Relaxed surfaces of YMoO3 (Pnma)

Miller indices refer to the conventional cell with roughly a = 5.9 Å, b = 8.1 Å, c = 5.5 Å. A slab's termination, or an adsorbate's site, needn't be the most stable one. Unless it was free, the lattice is the bulk crystal's, which may come from another functional.

A (102) slab (20 Mo, 60 O and 20 Y atoms), relaxed in r2SCAN+rVV10+U with the first 34 atoms held:
100
Lattice="7.8114 0 0 0 12.7999 0 0 0 27.6957" pbc="T T F"
Y 1.953 6.892 11.667
O 1.953 4.607 11.785
O 0.518 8.629 11.823
O 3.388 8.629 11.823
O 1.953 1.465 11.91
Mo 0 4.579 12.622
Mo 3.906 4.579 12.622
Y 5.859 11.389 12.555
Y 1.953 10.568 12.688
O 5.859 7.692 13.333
O 4.424 0.528 13.42
O 7.294 0.528 13.42
O 5.859 4.55 13.458
Y 5.859 2.265 13.576
O 0.518 6.309 13.708
O 3.388 6.309 13.708
Mo 0 8.351 13.848
Mo 3.906 8.351 13.848
O 4.424 10.393 13.987
O 7.294 10.393 13.987
Y 1.953 1.637 14.12
O 1.953 12.152 14.238
O 0.518 3.374 14.276
O 3.388 3.374 14.276
O 1.953 9.01 14.363
Y 5.859 6.134 15.008
Y 1.953 5.313 15.14
Mo 0 12.123 15.074
Mo 3.906 12.123 15.074
O 5.859 2.437 15.785
O 4.424 8.073 15.872
O 7.294 8.073 15.872
O 5.859 12.095 15.91
Y 5.859 9.81 16.029
Mo 3.889 2.599 7.599
Y 5.861 9.367 8.03
O 5.633 1.959 8.125
O 7.364 10.931 8.388
O 4.553 11.038 8.487
Y 6.085 12.687 8.827
O 3.403 3.979 8.896
O 5.874 5.5 8.857
O 0.273 4.086 9.071
Mo 0.026 6.008 9.124
Mo 3.877 6.039 9.061
O 7.22 8.005 9.113
O 4.476 8.079 9.122
O 0.327 0.92 9.364
O 3.198 1.155 9.402
O 1.869 6.51 9.391
O 1.974 9.954 9.398
Y 1.903 12.153 9.366
Y 6.011 3.456 9.801
Mo 0.089 9.768 10.139
Y 1.807 2.98 10.194
Mo 3.85 9.836 10.155
O 5.849 0.198 10.931
O 5.876 9.824 10.923
O 4.19 5.992 11.046
O 7.461 6.003 11.079
Y 5.814 7.547 11.121
O 0.496 11.536 11.245
O 3.35 11.604 11.234
Mo 0.01 0.787 11.426
Mo 3.887 0.858 11.383
O 7.342 2.831 11.524
O 4.547 2.861 11.536
O 0.641 1.041 16.159
O 3.436 1.071 16.172
Mo 7.793 3.044 16.312
Mo 3.916 3.115 16.27
O 7.256 5.098 16.462
O 4.402 5.166 16.45
Y 1.909 9.155 16.575
O 0.284 10.71 16.65
O 3.555 10.699 16.617
O 1.943 3.704 16.764
O 1.97 6.878 16.772
Y 5.712 0.922 17.502
Mo 7.755 6.866 17.541
Mo 3.994 6.934 17.556
Y 2.105 0.446 17.894
O 7.104 2.747 18.294
O 4.233 2.982 18.332
Y 5.809 4.549 18.33
O 5.88 6.748 18.298
O 5.775 10.192 18.305
O 0.57 8.622 18.574
O 3.315 8.696 18.582
Mo 3.931 10.694 18.572
Mo 7.783 10.663 18.635
O 4.178 12.616 18.625
O 1.969 11.202 18.839
O 7.309 12.723 18.799
Y 2.18 4.015 18.868
O 0.647 5.663 19.209
O 3.458 5.771 19.307
O 1.727 1.943 19.571
Y 1.956 7.334 19.665
Mo 7.795 1.302 20.096

A (201) slab (20 Mo, 60 O and 20 Y atoms), relaxed in r2SCAN+rVV10+U:
100
Lattice="7.8114 0 0 0 12.282 0 0 0 28.0805" pbc="T T F"
O 2.057 1.932 7.379
Mo 3.537 1.025 7.842
O 1.93 8.969 8.119
Y 1.878 6.783 8.265
O 0.179 4.742 8.371
O 3.147 4.803 8.53
Y 6.036 3.576 8.686
Mo 3.807 9.483 8.925
O 3.643 11.652 8.877
Mo 0.089 9.505 8.969
Y 1.643 3.284 9.113
O 4.062 7.476 9.053
O 7.499 7.463 9.115
O 0.277 11.557 9.083
O 4.646 1.857 9.286
O 7.336 2.136 9.487
O 5.834 9.961 9.518
Y 6.097 12.187 9.889
O 5.813 4.971 10.232
Mo 3.845 5.764 10.259
Mo 7.762 5.764 10.252
O 1.894 6.538 10.392
Y 1.928 11.703 10.459
O 2.048 1.63 10.691
O 3.282 9.699 10.876
Y 5.935 8.24 11.009
O 0.388 9.424 10.991
O 0.573 4.07 11.338
Mo 4.001 2.048 11.441
Mo 0.078 2.061 11.513
O 3.605 4.117 11.558
O 4.579 0.039 11.667
O 7.34 0.04 11.75
Y 2.003 8.114 11.946
O 7.216 6.679 12.039
O 4.386 6.891 11.973
O 5.941 2.523 12.181
Y 5.803 4.708 12.521
O 5.887 9.716 12.698
Mo 3.953 10.596 12.697
O 1.983 11.409 12.727
Mo 0.024 10.554 12.752
Y 1.992 4.132 13.085
O 1.965 6.328 13.373
O 3.479 2.054 13.495
Y 5.91 0.757 13.633
O 0.603 2.106 13.566
O 0.55 8.785 13.761
O 3.367 8.877 13.799
Mo 0.008 6.763 14.042
Mo 3.913 6.851 14.032
O 7.271 4.737 14.277
O 4.454 4.828 14.312
Y 2.003 0.573 14.441
O 4.51 11.507 14.508
O 7.386 11.559 14.578
O 5.871 7.285 14.701
Y 5.897 9.481 14.989
O 5.888 2.204 15.347
Mo 3.929 3.059 15.321
Mo 0.047 3.017 15.377
O 1.981 3.897 15.376
Y 1.897 8.904 15.553
O 2.035 11.09 15.892
O 3.314 6.932 16.035
Y 5.906 5.499 16.128
O 0.484 6.726 16.1
O 3.433 1.291 16.322
O 0.673 1.293 16.406
O 7.511 9.496 16.516
Mo 0.095 11.565 16.633
Mo 3.984 11.552 16.561
O 4.479 9.543 16.737
O 4.293 4.188 17.083
Y 2.029 5.373 17.065
O 7.188 3.915 17.197
O 5.953 11.983 17.383
Y 5.835 1.91 17.615
O 5.8 7.074 17.681
Mo 3.857 7.849 17.823
Mo 7.751 7.849 17.815
O 1.908 8.642 17.842
Y 2.191 1.426 18.185
O 1.929 3.652 18.556
O 3.431 11.478 18.587
O 0.74 11.756 18.786
O 4.183 2.056 18.99
O 0.157 6.137 19.02
O 3.594 6.15 18.96
Y 5.549 10.328 18.961
Mo 3.996 4.108 19.105
Mo 7.714 4.13 19.148
O 7.55 1.96 19.197
Y 2.13 10.038 19.388
O 7.052 8.809 19.544
O 4.084 8.872 19.703
Y 5.785 6.829 19.809
O 5.836 4.643 19.955
Mo 7.445 0.305 20.232
O 5.964 11.681 20.694
